Relaxed structures: K3RbSeS4

In K3RbSeS4, every S atom was replaced by O or Te. Each began in the structure of K3RbSeS4, and the atoms and the lattice relaxed within its symmetry.

K3RbSeTe4 (R3m), relaxed in PBE (GPAW):
{"group": "R3m", "cell": {"a": 10.415, "c": 12.563}, "sites": [["K", "9b", 0.027, 0.5135, 0.7421], ["Rb", "3a", 0, 0, 0.7819], ["Se", "3a", 0, 0, 0.4988], ["Te", "3a", 0, 0, 0.2738], ["Te", "9b", 0.0441, 0.5221, 0.2398]]}
